Relaxed crystal structures

MnFeGe (P4/nmm), relaxed in PBE:
{"group": "P4/nmm", "origin": 2, "cell": {"a": 3.518, "c": 6.467}, "sites": [["Mn", "2c", 0.25, 0.25, 0.3545], ["Fe", "2a", 0.75, 0.25, 0], ["Ge", "2c", 0.25, 0.25, 0.7326]]}
